Relaxed crystal structures

Na3Ca2SbO6 (C2/m), relaxed in r2SCAN:
{"group": "C2/m", "cell": {"a": 5.741, "b": 9.948, "c": 5.781, "beta": 109.59}, "sites": [["Na", "2a", 0, 0, 0], ["Na", "4g", 0, 0.3395, 0], ["Ca", "4h", 0, 0.1671, 0.5], ["Sb", "2d", 0, 0.5, 0.5], ["O", "4i", 0.2775, 0, 0.7059], ["O", "8j", 0.2164, 0.3542, 0.7135]]}

NaSbF4 (P2/c), relaxed in r2SCAN:
{"group": "P2/c", "cell": {"a": 4.882, "b": 7.602, "c": 5.695, "beta": 92.5}, "sites": [["Na", "2f", 0.5, 0.603, 0.25], ["Sb", "2e", 0, 0.1939, 0.25], ["F", "4g", 0.2354, 0.2352, 0.9691], ["F", "4g", 0.235, 0.3728, 0.3983]]}

NaSbBr2F2 (Cmm2), relaxed in r2SCAN:
{"group": "Cmm2", "cell": {"a": 9.328, "b": 7.435, "c": 4.405}, "sites": [["Sb", "2a", 0, 0, 0], ["Na", "2b", 0, 0.5, 0.4397], ["F", "4e", 0, 0.1786, 0.323], ["Br", "4d", 0.2975, 0, -0.0448]]}

NaSbBr2F2 (P-1), relaxed in r2SCAN:
{"group": "P-1", "cell": {"a": 6.005, "b": 7.567, "c": 7.028, "alpha": 92.68, "beta": 91.35, "gamma": 109.03}, "sites": [["Na", "2i", 0.7069, 0.4999, 0.2956], ["Sb", "2i", 0.0598, 0.1654, 0.255], ["Br", "2i", 0.3728, 0.2198, 0.9641], ["Br", "2i", 0.8126, 0.2044, 0.5679], ["F", "2i", 0.3268, 0.353, 0.3999], ["F", "2i", 0.9583, 0.3647, 0.1586]]}

NaSbBr2F2 (P-1), relaxed in r2SCAN:
{"group": "P-1", "cell": {"a": 4.347, "b": 7.957, "c": 8.193, "alpha": 93.46, "beta": 87.4, "gamma": 105.19}, "sites": [["Na", "2i", 0.5844, 0.5857, 0.2957], ["Sb", "2i", 0.9852, 0.1975, 0.309], ["Br", "2i", 0.3844, 0.2406, 0.0487], ["Br", "2i", 0.8034, 0.1286, 0.6588], ["F", "2i", 0.384, 0.3069, 0.4279], ["F", "2i", 0.0038, 0.4527, 0.3053]]}

NaSbBr2F2 (P1), relaxed in r2SCAN:
{"group": "P1", "cell": {"a": 6.194, "b": 5.995, "c": 4.736, "alpha": 104.72, "beta": 81.01, "gamma": 110.61}, "sites": [["Sb", "1a", 0, 0, 0], ["Na", "1a", 0.5086, 0.577, 0.3818], ["Br", "1a", 0.342, 0.8461, -0.0107], ["Br", "1a", 0.7484, 0.4922, 0.7974], ["F", "1a", 0.1777, 0.2929, 0.2809], ["F", "1a", 0.8313, 0.9109, 0.3601]]}

NaSbBr3F (P-1), relaxed in r2SCAN:
{"group": "P-1", "cell": {"a": 4.654, "b": 9.048, "c": 8.212, "alpha": 89.92, "beta": 88, "gamma": 102.96}, "sites": [["Na", "2i", 0.6063, 0.6782, 0.3137], ["Sb", "2i", 1.028, 0.1802, 0.2859], ["Br", "2i", 0.3823, 0.1927, 0.0316], ["Br", "2i", 0.8131, 0.1103, 0.6501], ["Br", "2i", 1.0296, 0.476, 0.2562], ["F", "2i", 0.3742, 0.2576, 0.416]]}

NaSbIF3 (P-1), relaxed in r2SCAN:
{"group": "P-1", "cell": {"a": 4.533, "b": 8.343, "c": 6.762, "alpha": 88.37, "beta": 88.56, "gamma": 105.37}, "sites": [["Na", "2i", 0.5843, 0.5815, 0.2479], ["Sb", "2i", 1.0167, 0.2324, 0.2704], ["F", "2i", 0.3486, 0.3238, 0.0673], ["I", "2i", 0.7698, 0.0947, 0.7423], ["F", "2i", 0.3648, 0.3227, 0.4412], ["F", "2i", 0.0015, 0.4717, 0.2652]]}

NaSbBr2F2 (C2/c), relaxed in r2SCAN:
{"group": "C2/c", "cell": {"a": 15.373, "b": 4.34, "c": 16.336, "beta": 93.12}, "sites": [["Na", "8f", 0.0418, 0.024, 0.898], ["Sb", "8f", 0.848, 0.6229, 0.9042], ["Br", "8f", 0.8696, 0.9902, 0.7748], ["Br", "8f", 0.8152, 0.503, 0.0788], ["F", "8f", 0.9034, 0.9784, 0.9642], ["F", "8f", 0.9752, 0.5166, 0.9026]]}

NaSbBr2F2 (P-1), relaxed in r2SCAN:
{"group": "P-1", "cell": {"a": 4.141, "b": 7.701, "c": 8.5, "alpha": 89.93, "beta": 92.93, "gamma": 93.32}, "sites": [["Na", "2i", 0.7418, 0.3624, 0.1285], ["Sb", "2i", 0.8894, 0.8525, 0.1878], ["F", "2i", 0.7602, 0.6424, 0.0312], ["F", "2i", 0.221, 0.8795, 0.0252], ["Br", "2i", 0.2234, 0.6249, 0.3377], ["Br", "2i", 0.2604, 0.1276, 0.3217]]}
